Relaxed point defects in Cd2BeTe3 (Cmc21)

Each is one defect in a periodic cell, named by the atoms that it adds and removes. Nearby atoms may have rearranged, and its site needn't be the most stable one. Unless it was free, the lattice is the bulk crystal's, which may come from another functional.

Te in place of one Be atom (Be7Cd16Te25, charge +1, atomic moments summing to 0.6 μB), loosely relaxed in r2SCAN+rVV10:
48
Lattice="0 7.6061 -7.1713 0 7.6061 7.1713 13.1422 0 0" pbc="T T T"
Te 6.45 8.571 -4.765
Te 10.734 8.713 -4.651
Te 4.634 5.179 -4.383
Te 8.488 5.193 -4.439
Te 1.938 9.064 -4.393
Cd 2.211 6.386 -3.66
Cd 10.979 6.117 -3.579
Be 6.564 6.429 -3.632
Cd 4.417 10.103 -3.589
Cd 8.474 10.102 -3.606
Te 12.435 10.643 -3.403
Te 6.604 6.582 -1.168
Te 0.047 2.801 -1.132
Te 2.082 6.156 -0.883
Te 4.625 2.367 -0.798
Te 8.517 2.377 -0.805
Te 11.145 6.208 -0.826
Te 4.684 10.006 -0.803
Te 8.592 9.985 -0.812
Te 11.219 13.69 -0.84
Te 2.003 13.76 -0.714
Te 0.17 10.264 -0.644
Cd 11.037 1.224 -0.316
Be 0.039 5.049 -0.21
Be 6.57 1.131 -0.055
Be 6.63 8.755 -0.069
Cd 8.684 12.693 -0.062
Cd 2.151 1.281 -0.016
Cd 4.536 5.055 -0.025
Cd 8.678 5.066 -0.026
Cd 4.527 12.693 -0.008
Cd 2.4 8.717 0.137
Cd 10.978 8.846 0.113
Be 0.038 12.574 0.091
Te 0.104 5.351 2.213
Te 6.564 8.571 2.396
Te 0.062 12.47 2.529
Te 4.654 5.177 2.78
Te 8.578 5.188 2.78
Te 2.017 9.042 2.889
Te 11.107 9.151 2.887
Be 6.608 6.415 3.52
Cd 10.975 6.443 3.541
Cd 4.525 10.11 3.579
Cd 8.547 10.14 3.574
Be 0.025 10.271 3.573
Cd 2.307 6.372 3.7
Te 6.595 6.581 5.986

Cd in place of one Te atom (Be8Cd17Te23, charge +2), loosely relaxed in r2SCAN+rVV10:
48
Lattice="0 7.6061 -7.1713 0 7.6061 7.1713 13.1422 0 0" pbc="T T T"
Te 6.612 8.57 -4.765
Te 4.655 5.206 -4.398
Te 8.559 5.188 -4.384
Te 11.191 8.971 -4.402
Cd 1.818 9.079 -4.319
Cd 2.163 6.055 -3.566
Be 6.615 6.416 -3.606
Cd 8.673 10.112 -3.581
Cd 4.725 10.19 -3.575
Cd 10.992 6.278 -3.525
Be 12.723 10.494 -3.475
Te 6.598 6.594 -1.155
Te 13.119 2.806 -1.122
Te 13.128 10.416 -1.128
Te 8.534 2.39 -0.811
Te 1.963 6.239 -0.796
Te 4.568 9.976 -0.811
Te 8.543 9.996 -0.785
Te 11.169 13.8 -0.792
Te 4.632 2.437 -0.747
Te 11.155 6.187 -0.745
Te 2.005 13.776 -0.701
Cd 2.159 1.291 -0.325
Be 6.593 1.147 -0.067
Cd 10.996 1.283 -0.054
Be 13.137 4.99 -0.054
Be 6.573 8.759 -0.053
Cd 8.664 5.072 0
Cd 4.477 5.163 -0.034
Cd 2.1 8.914 0.026
Cd 11.005 8.883 -0.001
Be 13.126 12.611 -0.024
Cd 4.537 12.686 -0.037
Cd 8.682 12.699 -0.021
Te 0.072 4.826 2.435
Te 6.568 8.595 2.42
Te 13.104 12.449 2.441
Te 4.558 5.226 2.78
Te 8.556 5.196 2.8
Te 11.195 9.019 2.795
Te 1.989 9.05 2.826
Be 6.579 6.419 3.53
Cd 11.028 6.327 3.573
Cd 4.51 10.104 3.587
Cd 8.682 10.085 3.551
Be 0.003 10.248 3.556
Cd 2.118 6.361 3.656
Te 6.589 6.591 5.995

Cd in place of one Te atom (Be8Cd17Te23, charge -2), relaxed in r2SCAN+rVV10:
48
Lattice="0 7.6061 -7.1713 0 7.6061 7.1713 13.1422 0 0" pbc="T T T"
Te 6.554 8.602 -4.71
Te 11.152 8.982 -4.558
Te 4.572 5.199 -4.409
Te 8.558 5.202 -4.385
Te 1.977 9.023 -4.411
Be 13.115 10.29 -3.919
Be 6.554 6.396 -3.633
Cd 2.122 6.347 -3.471
Cd 11.036 6.365 -3.541
Cd 8.713 10.037 -3.524
Cd 4.437 10.11 -3.543
Cd 12.723 10.563 -1.642
Te 0.022 2.781 -1.069
Te 6.546 6.536 -1.146
Te 8.591 2.295 -0.778
Te 4.68 2.476 -0.787
Te 11.085 6.217 -0.763
Te 11.403 13.38 -0.778
Te 2.111 13.862 -0.778
Te 1.87 6.529 -0.715
Te 8.555 9.843 -0.728
Te 4.441 9.879 -0.749
Cd 11.097 1.006 -0.175
Be 0.008 5.081 -0.178
Cd 4.263 5.218 -0.069
Be 6.505 8.757 -0.076
Cd 4.563 12.601 -0.086
Be 6.595 1.151 -0.025
Cd 2.218 1.342 -0.021
Cd 8.681 5.016 -0.02
Cd 8.753 12.548 -0.038
Cd 11.406 9.026 0.12
Cd 1.599 10.174 0.212
Be 0.422 12.387 0.166
Te 0.019 4.855 2.257
Te 6.551 8.6 2.432
Te 0.019 12.415 2.593
Te 8.55 5.15 2.816
Te 4.607 5.191 2.776
Te 1.956 8.971 2.809
Te 11.154 8.934 2.996
Be 6.586 6.413 3.541
Cd 2.084 6.245 3.562
Cd 11.082 6.195 3.598
Cd 4.421 10.095 3.572
Cd 8.658 10.097 3.577
Be 0.028 10.181 3.672
Te 6.665 6.56 6.03

Cd in place of one Te atom (Be8Cd17Te23, charge -4), relaxed in r2SCAN+rVV10:
48
Lattice="0 7.6061 -7.1713 0 7.6061 7.1713 13.1422 0 0" pbc="T T T"
Te 11.099 8.922 -4.778
Te 6.556 8.675 -4.746
Te 2.003 9.003 -4.56
Te 8.541 5.237 -4.465
Te 4.591 5.246 -4.354
Be 13.086 10.171 -4
Cd 11.058 6.355 -3.646
Be 6.606 6.459 -3.649
Cd 4.409 10.121 -3.559
Cd 8.801 10.091 -3.561
Cd 2.122 6.419 -3.42
Cd 13.124 10.427 -1.708
Te 6.57 6.681 -1.158
Te 12.849 2.735 -1.001
Te 4.449 2.578 -0.781
Te 8.354 2.59 -0.791
Te 11.1 6.305 -0.837
Te 4.448 9.905 -0.754
Te 8.475 10.206 -0.763
Te 11.727 12.708 -0.679
Te 2.153 13.744 -0.74
Te 1.821 6.524 -0.647
Cd 1.973 1.298 -0.201
Cd 8.852 13.188 -0.181
Be 6.418 1.336 -0.082
Be 13.072 5.038 -0.107
Cd 4.301 5.322 -0.093
Be 6.566 8.91 -0.132
Cd 11.292 9.21 -0.084
Cd 4.61 12.602 -0.028
Cd 8.698 5.227 0.069
Be 0.7 12.062 0.241
Cd 1.599 9.68 0.334
Te 12.953 4.85 2.349
Te 6.57 8.664 2.39
Te 4.579 5.218 2.744
Te 0.15 12.356 2.65
Te 11.146 8.992 2.829
Te 8.599 5.283 2.894
Te 1.945 8.877 3.049
Be 6.541 6.474 3.513
Cd 1.98 6.068 3.608
Cd 4.438 10.115 3.566
Cd 8.695 10.162 3.599
Be 13.115 10.185 3.77
Cd 10.985 6.499 4.148
Te 6.397 6.768 5.953
Cd 10.354 8.035 6.757

Cd in place of one Te atom (Be8Cd17Te23, charge +1, atomic moments summing to 0.4 μB), loosely relaxed in r2SCAN+rVV10:
48
Lattice="0 7.6061 -7.1713 0 7.6061 7.1713 13.1422 0 0" pbc="T T T"
Te 6.589 8.586 -4.784
Te 8.52 5.195 -4.392
Te 4.526 5.273 -4.397
Te 11.153 8.957 -4.382
Cd 1.827 9.024 -4.28
Cd 4.477 10.146 -3.825
Be 6.545 6.415 -3.651
Cd 8.635 10.113 -3.603
Cd 10.989 6.248 -3.536
Cd 1.997 6.296 -3.546
Be 12.713 10.431 -3.427
Te 6.595 6.601 -1.186
Te 0.06 2.767 -1.096
Te 0.028 10.401 -1.092
Te 4.561 9.985 -0.95
Te 8.598 2.379 -0.813
Te 4.732 2.457 -0.849
Te 8.561 9.989 -0.8
Te 11.17 13.784 -0.778
Te 1.976 6.167 -0.738
Te 11.177 6.169 -0.741
Te 1.985 13.886 -0.649
Be 6.637 1.147 -0.082
Be 6.553 8.781 -0.106
Cd 11.064 1.279 -0.049
Cd 2.302 1.421 -0.01
Be 0.004 4.944 -0.015
Cd 4.505 5.142 -0.018
Cd 8.663 5.079 -0.027
Cd 2.165 8.855 0.021
Cd 11.03 8.874 0.017
Be 0.003 12.61 0.002
Cd 4.481 12.667 -0.043
Cd 8.672 12.694 -0.027
Te 6.583 8.625 2.379
Te 0.094 4.766 2.482
Te 13.083 12.392 2.457
Te 8.555 5.203 2.78
Te 4.585 5.273 2.791
Te 2 9.036 2.822
Te 11.206 8.974 2.825
Be 6.594 6.454 3.524
Cd 8.695 10.092 3.541
Cd 4.511 10.162 3.506
Cd 11.045 6.274 3.585
Be 0.02 10.215 3.58
Cd 2.128 6.364 3.7
Te 6.579 6.581 5.994

Cd in place of one Te atom (Be8Cd17Te23, charge -1, atomic moments summing to 0.5 μB), relaxed in r2SCAN+rVV10:
48
Lattice="0 7.6061 -7.1713 0 7.6061 7.1713 13.1422 0 0" pbc="T T T"
Te 6.537 8.608 -4.717
Te 11.092 8.942 -4.576
Te 4.583 5.201 -4.388
Te 8.554 5.196 -4.391
Te 1.953 8.998 -4.374
Be 13.037 10.19 -3.921
Cd 11.023 6.332 -3.567
Be 6.563 6.408 -3.634
Cd 8.679 10.062 -3.577
Cd 4.426 10.113 -3.546
Cd 2.152 6.338 -3.411
Cd 12.745 10.558 -1.587
Te 0.023 2.768 -1.085
Te 6.554 6.549 -1.147
Te 8.601 2.329 -0.802
Te 4.651 2.45 -0.766
Te 11.138 6.186 -0.781
Te 8.519 9.907 -0.771
Te 11.407 13.415 -0.794
Te 2.107 13.817 -0.788
Te 1.893 6.52 -0.657
Te 4.465 9.906 -0.746
Cd 11.087 1.038 -0.194
Be 0.053 5.046 -0.13
Cd 4.295 5.196 -0.056
Cd 4.594 12.634 -0.06
Be 6.601 1.173 -0.029
Cd 2.189 1.301 -0.001
Cd 8.681 5.051 -0.014
Be 6.505 8.743 -0.05
Cd 11.164 8.931 -0.004
Cd 8.761 12.611 -0.037
Cd 1.676 10.17 0.242
Be 0.4 12.408 0.213
Te 0.01 4.805 2.321
Te 6.554 8.605 2.438
Te 0.048 12.43 2.621
Te 4.623 5.19 2.784
Te 8.565 5.177 2.815
Te 1.98 8.966 2.824
Te 11.191 8.976 2.865
Cd 2.105 6.235 3.542
Be 6.592 6.423 3.544
Cd 11.085 6.247 3.571
Cd 4.44 10.103 3.595
Cd 8.677 10.09 3.553
Be 0.054 10.191 3.651
Te 6.674 6.589 6.027

Cd in place of one Te atom (Be8Cd17Te23, charge -3, atomic moments summing to 0.5 μB), loosely relaxed in r2SCAN+rVV10:
48
Lattice="0 7.6061 -7.1713 0 7.6061 7.1713 13.1422 0 0" pbc="T T T"
Te 11.085 8.915 -4.835
Te 6.527 8.664 -4.738
Te 0.18 4.816 -4.482
Te 1.947 9.057 -4.457
Te 4.57 5.237 -4.37
Te 8.528 5.255 -4.413
Be 12.984 10.222 -3.993
Cd 11.069 6.369 -3.674
Cd 8.78 10.087 -3.663
Be 6.549 6.457 -3.647
Cd 4.406 10.142 -3.551
Cd 2.16 6.453 -3.36
Cd 12.981 10.525 -1.662
Te 6.477 6.606 -1.154
Te 13.012 2.775 -1.04
Te 11.104 6.209 -0.873
Te 8.48 9.931 -0.851
Te 4.508 2.446 -0.774
Te 8.4 2.574 -0.798
Te 4.478 9.965 -0.739
Te 2.091 13.719 -0.747
Cd 10.749 0.811 -0.6
Te 1.861 6.526 -0.594
Te 11.604 12.911 -0.64
Cd 11.222 9.025 -0.23
Cd 2.027 1.246 -0.088
Be 6.518 1.257 -0.061
Be 13.114 5.053 -0.055
Be 6.496 8.799 -0.088
Cd 8.837 12.635 -0.06
Cd 4.616 12.696 -0.055
Cd 4.273 5.193 -0.036
Cd 8.644 5.222 0.04
Cd 1.684 9.828 0.286
Be 0.576 12.11 0.316
Te 12.857 4.911 2.384
Te 6.576 8.641 2.423
Te 11.208 9.131 2.634
Te 4.557 5.237 2.803
Te 8.593 5.268 2.861
Te 1.965 8.902 2.976
Be 6.568 6.437 3.538
Cd 1.922 6.107 3.579
Cd 4.438 10.114 3.574
Cd 8.733 10.145 3.566
Be 0.029 10.218 3.71
Cd 10.649 6.823 4.227
Te 6.697 6.642 6.028

Be in place of one Te atom (Be9Cd16Te23, charge +2), relaxed in r2SCAN+rVV10:
48
Lattice="0 7.6061 -7.1713 0 7.6061 7.1713 13.1422 0 0" pbc="T T T"
Te 6.58 8.671 -4.761
Te 4.637 5.246 -4.464
Te 8.518 5.255 -4.461
Te 2.04 8.968 -4.362
Te 11.108 8.967 -4.392
Be 0.003 10.115 -4.33
Be 6.575 6.497 -3.668
Cd 2.194 6.251 -3.592
Cd 10.958 6.263 -3.589
Cd 4.528 10.173 -3.547
Cd 8.634 10.165 -3.538
Te 6.577 6.636 -1.204
Te 0.009 2.776 -1.014
Te 11.135 13.749 -0.899
Te 2.025 13.755 -0.886
Te 8.538 2.444 -0.847
Te 4.607 2.453 -0.828
Te 1.964 6.291 -0.813
Te 11.181 6.28 -0.81
Te 4.391 9.909 -0.757
Te 8.737 9.919 -0.748
Cd 1.514 9.05 -0.244
Cd 11.567 9.039 -0.214
Be 6.574 1.207 -0.069
Cd 10.94 1.251 -0.063
Be 0.007 5.058 -0.126
Cd 4.474 5.174 -0.062
Cd 8.668 5.158 -0.054
Be 6.56 8.801 -0.099
Cd 4.538 12.618 -0.099
Cd 8.618 12.637 -0.094
Cd 2.209 1.254 -0.033
Be 0.008 13.115 0.104
Be 0.002 10.078 1.542
Te 0.011 4.825 2.334
Te 6.568 8.635 2.38
Te 0 12.413 2.386
Te 4.624 5.236 2.747
Te 8.526 5.228 2.756
Te 1.981 9.034 2.789
Te 11.17 9.035 2.796
Cd 11.022 6.243 3.455
Cd 2.134 6.252 3.47
Be 6.575 6.48 3.523
Cd 4.561 10.2 3.548
Cd 8.578 10.201 3.529
Be 0.014 9.919 3.858
Te 6.573 6.625 5.988

Be in place of one Te atom (Be9Cd16Te23, charge +4), loosely relaxed in r2SCAN+rVV10:
48
Lattice="0 7.6061 -7.1713 0 7.6061 7.1713 13.1422 0 0" pbc="T T T"
Te 6.702 8.545 -4.765
Te 4.745 5.212 -4.394
Te 8.599 5.208 -4.384
Te 11.314 8.952 -4.389
Be 6.677 6.431 -3.561
Cd 8.706 10.118 -3.589
Cd 11.045 6.058 -3.453
Cd 2.278 5.686 -3.355
Cd 5.05 10.265 -3.434
Be 12.661 10.556 -3.291
Te 6.633 6.598 -1.137
Te 0.018 10.378 -1.015
Te 13.11 2.74 -0.923
Te 4.695 2.434 -0.774
Te 8.506 2.457 -0.799
Te 8.576 9.964 -0.805
Te 2.022 6.162 -0.672
Te 11.205 6.203 -0.706
Te 4.625 9.951 -0.745
Te 11.19 13.695 -0.717
Te 2.054 13.703 -0.645
Cd 2.291 1.206 -0.501
Cd 10.802 1.124 -0.183
Be 6.621 1.138 -0.051
Be 0.019 5.023 -0.004
Cd 4.572 5.121 -0.014
Cd 8.696 5.128 0.018
Be 6.623 8.742 -0.026
Cd 2.169 8.865 -0.003
Be 0.034 12.568 0.026
Cd 8.648 12.643 -0.009
Cd 4.621 12.661 -0.02
Cd 10.999 8.891 0.06
Be 12.558 2.871 1.403
Te 6.655 8.578 2.428
Te 0.042 12.4 2.484
Te 0.114 4.866 2.577
Te 4.684 5.2 2.778
Te 8.584 5.174 2.803
Te 2.073 8.99 2.846
Te 11.159 8.964 2.858
Be 0.021 10.123 3.212
Be 6.643 6.436 3.554
Cd 4.633 10.121 3.56
Cd 8.669 10.136 3.573
Cd 10.948 6.32 3.684
Cd 2.39 6.362 3.772
Te 6.636 6.601 6.006

Be in place of one Te atom (Be9Cd16Te23, charge -2), relaxed in r2SCAN+rVV10:
48
Lattice="0 7.6061 -7.1713 0 7.6061 7.1713 13.1422 0 0" pbc="T T T"
Te 6.434 8.638 -4.681
Te 11.019 9.021 -4.538
Te 8.578 5.267 -4.385
Te 4.546 5.215 -4.276
Be 13.063 10.257 -4.165
Cd 11.194 6.279 -3.791
Cd 2.116 6.827 -3.7
Cd 3.949 9.917 -3.676
Be 6.546 6.444 -3.622
Be 1.724 9.163 -3.556
Cd 8.554 10.099 -3.62
Te 0.351 10.231 -1.592
Te 0.069 2.735 -1.168
Te 6.561 6.578 -1.108
Te 11.214 6.193 -0.942
Te 11.242 13.67 -0.887
Te 8.494 2.382 -0.82
Te 2.075 6.044 -0.838
Te 8.66 9.957 -0.79
Te 4.747 10.054 -0.795
Te 2.003 14.061 -0.657
Te 4.368 2.219 -0.591
Cd 11.034 1.24 -0.199
Cd 11.276 8.925 -0.238
Be 0.206 12.549 -0.177
Be 0.027 4.965 -0.135
Cd 8.726 5.107 -0.059
Cd 2.373 8.719 -0.057
Be 6.486 1.169 0.003
Be 6.634 8.778 0.02
Cd 8.702 12.683 -0.035
Cd 4.51 4.946 0.094
Cd 4.407 12.712 0.076
Cd 1.561 1.526 1.229
Te 13.129 4.946 2.334
Te 0.154 12.359 2.31
Te 6.554 8.649 2.499
Te 11.186 9.057 2.646
Te 2.013 8.986 2.743
Te 8.536 5.218 2.772
Te 4.649 5.161 2.897
Cd 11.008 6.372 3.483
Be 0.042 10.216 3.499
Cd 8.7 10.151 3.528
Be 6.57 6.459 3.573
Cd 2.184 6.309 3.671
Cd 4.42 10.137 3.772
Te 6.578 6.581 6.063

Be in place of one Te atom (Be9Cd16Te23, charge -4), loosely relaxed in r2SCAN+rVV10:
48
Lattice="0 7.6061 -7.1713 0 7.6061 7.1713 13.1422 0 0" pbc="T T T"
Te 6.396 8.618 -4.739
Te 4.564 5.206 -4.353
Te 8.61 5.286 -4.355
Te 11.141 9.078 -4.339
Be 1.567 9.169 -4.325
Cd 2.182 7.012 -3.752
Cd 3.706 9.842 -3.767
Cd 11.217 6.345 -3.666
Be 6.551 6.436 -3.691
Cd 8.577 9.995 -3.709
Be 0.016 10.255 -3.589
Te 0.085 2.788 -1.207
Te 6.56 6.565 -1.154
Te 0.026 10.379 -1.117
Te 4.659 9.978 -0.851
Te 1.991 13.817 -0.859
Te 4.605 2.322 -0.839
Te 2.017 6.115 -0.815
Te 11.197 6.205 -0.815
Te 8.548 9.995 -0.823
Te 11.204 13.798 -0.791
Te 8.616 2.359 -0.719
Be 0.039 4.939 -0.052
Cd 2.184 8.828 -0.065
Be 6.57 1.159 -0.026
Cd 11.203 1.321 0.015
Cd 8.694 5.11 -0.005
Be 6.577 8.775 -0.031
Cd 11.054 8.928 -0.015
Be 0.069 12.546 -0.024
Cd 4.407 12.637 0.003
Cd 8.704 12.7 -0.009
Cd 4.447 4.994 0.06
Cd 2.114 1.266 0.622
Te 13.115 4.816 2.437
Te 6.637 8.624 2.45
Te 0.153 12.429 2.432
Te 4.718 5.133 2.847
Te 8.579 5.193 2.829
Te 1.983 8.966 2.78
Te 11.139 9.074 2.809
Cd 2.194 6.204 3.519
Cd 11.078 6.35 3.539
Be 6.603 6.451 3.541
Be 0.012 10.278 3.511
Cd 4.477 10.124 3.55
Cd 8.668 10.19 3.633
Te 6.58 6.572 6.035

Be in place of one Te atom (Be9Cd16Te23, charge +1, atomic moments summing to 0.5 μB), loosely relaxed in r2SCAN+rVV10:
48
Lattice="0 7.6061 -7.1713 0 7.6061 7.1713 13.1422 0 0" pbc="T T T"
Te 6.555 8.654 -4.768
Te 8.525 5.235 -4.468
Te 11.026 8.931 -4.482
Te 4.604 5.236 -4.444
Te 1.908 8.988 -4.292
Be 12.98 10.111 -3.844
Be 6.574 6.468 -3.665
Cd 4.451 10.144 -3.631
Cd 2.208 6.3 -3.495
Cd 10.906 6.288 -3.468
Cd 8.604 10.179 -3.531
Te 6.581 6.576 -1.195
Cd 12.052 9.573 -1.089
Te 13.073 2.783 -1.02
Te 8.555 2.45 -0.89
Te 11.151 13.622 -0.889
Te 4.511 2.384 -0.783
Te 4.49 9.943 -0.81
Te 8.752 9.863 -0.763
Te 1.97 13.69 -0.803
Te 1.946 6.305 -0.711
Te 11.251 6.511 -0.721
Cd 1.771 9.147 -0.192
Cd 10.92 1.135 -0.123
Be 6.567 1.225 -0.085
Cd 4.449 5.129 -0.054
Be 13.082 5.063 -0.069
Cd 8.81 5.192 -0.1
Be 6.61 8.757 -0.113
Cd 8.588 12.562 -0.116
Cd 4.542 12.654 -0.096
Cd 2.059 1.215 0.042
Be 13.13 12.841 0.155
Be 0.068 10.032 1.479
Te 13.092 4.731 2.426
Te 6.566 8.635 2.381
Te 13.139 12.413 2.535
Te 11.224 9.05 2.569
Te 8.546 5.247 2.73
Te 4.589 5.244 2.77
Te 1.954 8.996 2.866
Cd 11.044 6.337 3.444
Cd 2.057 6.2 3.528
Be 6.581 6.475 3.502
Cd 8.695 10.146 3.463
Cd 4.521 10.169 3.574
Be 13.08 10.083 3.806
Te 6.591 6.635 5.979

Be in place of one Te atom (Be9Cd16Te23, charge +3, atomic moments summing to 0.4 μB), relaxed in r2SCAN+rVV10:
48
Lattice="0 7.6061 -7.1713 0 7.6061 7.1713 13.1422 0 0" pbc="T T T"
Te 6.69 8.532 -4.753
Te 11.356 8.96 -4.489
Te 4.767 5.13 -4.375
Te 8.634 5.219 -4.38
Be 6.673 6.404 -3.555
Cd 8.751 10.092 -3.617
Cd 11.093 6.192 -3.518
Cd 2.272 5.696 -3.422
Cd 5.04 10.296 -3.45
Be 12.742 10.519 -3.374
Te 13.057 2.792 -1.112
Te 6.59 6.592 -1.122
Te 0.057 10.406 -1.079
Te 8.437 2.45 -0.816
Te 4.619 9.987 -0.753
Te 8.583 9.97 -0.819
Te 11.202 13.719 -0.76
Te 4.504 2.319 -0.676
Te 2.016 6.143 -0.726
Te 11.182 6.248 -0.744
Te 2.02 13.888 -0.591
Cd 10.822 1.197 -0.255
Be 13.118 5.009 -0.08
Be 6.541 1.136 -0.047
Cd 4.554 5.033 -0.017
Cd 8.696 5.127 -0.013
Cd 2.171 8.842 -0.038
Be 6.609 8.758 -0.021
Cd 11.04 8.936 0.031
Be 0.076 12.595 -0.007
Cd 4.527 12.703 -0.014
Cd 8.671 12.662 -0.015
Cd 2.061 1.346 0.35
Be 13.135 2.561 1.376
Te 6.634 8.6 2.445
Te 0.182 4.813 2.483
Te 0.025 12.37 2.456
Te 4.647 5.241 2.791
Te 8.585 5.165 2.786
Te 11.183 8.943 2.831
Te 2.039 8.989 2.781
Be 0.028 10.131 3.377
Cd 11.007 6.262 3.615
Be 6.64 6.437 3.554
Cd 8.703 10.129 3.553
Cd 4.546 10.037 3.661
Cd 2.319 6.407 3.815
Te 6.616 6.582 6.017

Be in place of one Te atom (Be9Cd16Te23, charge -1, atomic moments summing to 0.5 μB), relaxed in r2SCAN+rVV10:
48
Lattice="0 7.6061 -7.1713 0 7.6061 7.1713 13.1422 0 0" pbc="T T T"
Te 6.508 8.6 -4.705
Te 11.01 9.002 -4.546
Te 8.596 5.206 -4.394
Te 4.617 5.176 -4.309
Be 13.023 10.248 -4.173
Cd 11.166 6.265 -3.769
Be 6.602 6.411 -3.624
Cd 2.363 6.831 -3.635
Be 1.72 9.203 -3.594
Cd 4.091 9.689 -3.605
Cd 8.576 10.134 -3.6
Te 0.351 10.276 -1.6
Te 0.028 2.769 -1.163
Te 6.554 6.573 -1.119
Te 11.188 6.217 -0.928
Te 11.236 13.681 -0.891
Te 8.468 2.382 -0.845
Te 2.059 6.107 -0.84
Te 8.641 9.959 -0.782
Te 4.72 10.058 -0.778
Te 4.345 2.237 -0.567
Te 2.001 14.11 -0.645
Cd 10.991 1.242 -0.21
Be 0.003 4.998 -0.151
Cd 11.261 8.942 -0.236
Cd 8.714 5.095 -0.06
Be 0.199 12.626 -0.125
Be 6.471 1.171 -0.027
Cd 2.333 8.769 -0.006
Be 6.615 8.763 0.012
Cd 4.402 12.745 0.039
Cd 8.692 12.689 -0.044
Cd 4.502 4.969 0.084
Cd 1.514 1.531 1.12
Te 0 4.94 2.322
Te 0.231 12.471 2.372
Te 6.501 8.597 2.493
Te 11.215 9.095 2.637
Te 8.532 5.231 2.767
Te 1.998 9 2.776
Te 4.573 5.03 2.911
Cd 11.022 6.39 3.468
Cd 8.676 10.081 3.5
Be 0.056 10.276 3.51
Be 6.51 6.384 3.557
Cd 2.175 6.321 3.677
Cd 4.413 10.104 3.796
Te 6.568 6.577 6.042

Be in place of one Te atom (Be9Cd16Te23, charge -3, atomic moments summing to 0.5 μB), loosely relaxed in r2SCAN+rVV10:
48
Lattice="0 7.6061 -7.1713 0 7.6061 7.1713 13.1422 0 0" pbc="T T T"
Te 6.4 8.648 -4.673
Te 8.648 5.287 -4.356
Te 11.207 9.101 -4.376
Te 4.691 5.12 -4.343
Be 1.657 9.061 -4.309
Cd 2.447 6.907 -3.898
Cd 11.243 6.358 -3.693
Be 6.61 6.453 -3.653
Cd 8.629 9.997 -3.673
Be 0.131 10.347 -3.706
Cd 3.703 9.847 -3.521
Te 0.029 2.811 -1.214
Te 0.039 10.392 -1.184
Te 6.552 6.556 -1.124
Te 2.018 6.163 -0.919
Te 1.999 13.786 -0.894
Te 11.186 6.228 -0.844
Te 4.653 9.996 -0.755
Te 8.541 9.996 -0.803
Te 11.21 13.81 -0.794
Te 4.445 2.262 -0.691
Te 8.525 2.381 -0.74
Be 0.043 4.994 -0.11
Cd 2.157 8.838 -0.06
Cd 11.066 8.946 -0.057
Be 6.502 1.168 0.024
Cd 11.104 1.345 -0.02
Cd 4.406 4.997 0.046
Cd 8.704 5.116 0
Be 6.582 8.754 -0.004
Be 0.073 12.542 -0.043
Cd 4.433 12.682 0.018
Cd 8.709 12.707 -0.009
Cd 1.805 1.125 0.565
Te 13.136 4.903 2.379
Te 0.202 12.46 2.417
Te 6.603 8.601 2.481
Te 4.684 5.075 2.847
Te 8.579 5.183 2.832
Te 1.974 8.997 2.768
Te 11.144 9.078 2.771
Cd 2.216 6.264 3.481
Cd 11.06 6.365 3.549
Be 0.005 10.296 3.499
Be 6.582 6.409 3.555
Cd 8.666 10.177 3.61
Cd 4.451 10.054 3.688
Te 6.581 6.585 6.051
